Relaxed structures from a DFT study of a free-standing (110) film of 14 cation layers cut from zinc blende (F-43m) ZnO; indexed on a 4.5 × 4.5 × 4.5 Å cell, bare

They can include metastable forms, forms that only their symmetry keeps from distorting, and reference structures, such as a clean host or a free molecule. Many lattices were held, and may come from another functional. Learned potentials proposed many of the starting structures, and made any amorphous part.

A film (14 O and 14 Zn atoms), relaxed in r2SCAN+rVV10:
28
Lattice="3.2141 0 0 0 4.5455 0 0 0 34.9" pbc="T T F"
O 1.615 3.426 6.993
Zn 0.008 4.314 7.229
O 0.005 1.137 8.611
Zn 1.612 2.258 8.559
O 1.61 3.4 10.203
Zn 0.003 4.538 10.236
O 0.003 1.135 11.829
Zn 1.61 2.274 11.815
O 1.608 3.406 13.428
Zn 0.001 4.543 13.436
O 0 1.134 15.041
Zn 1.607 2.272 15.037
O 1.607 3.406 16.645
Zn 0 4.544 16.648
O 0 1.133 18.255
Zn 1.607 2.27 18.252
O 1.607 3.405 19.859
Zn 3.214 4.542 19.863
O 3.213 1.131 21.472
Zn 1.606 2.267 21.464
O 1.603 3.405 23.07
Zn 3.21 4.543 23.085
O 3.208 1.125 24.696
Zn 1.602 2.263 24.664
O 1.597 3.407 26.289
Zn 3.204 4.529 26.34
Zn 1.594 2.038 27.671
O 3.201 1.15 27.907
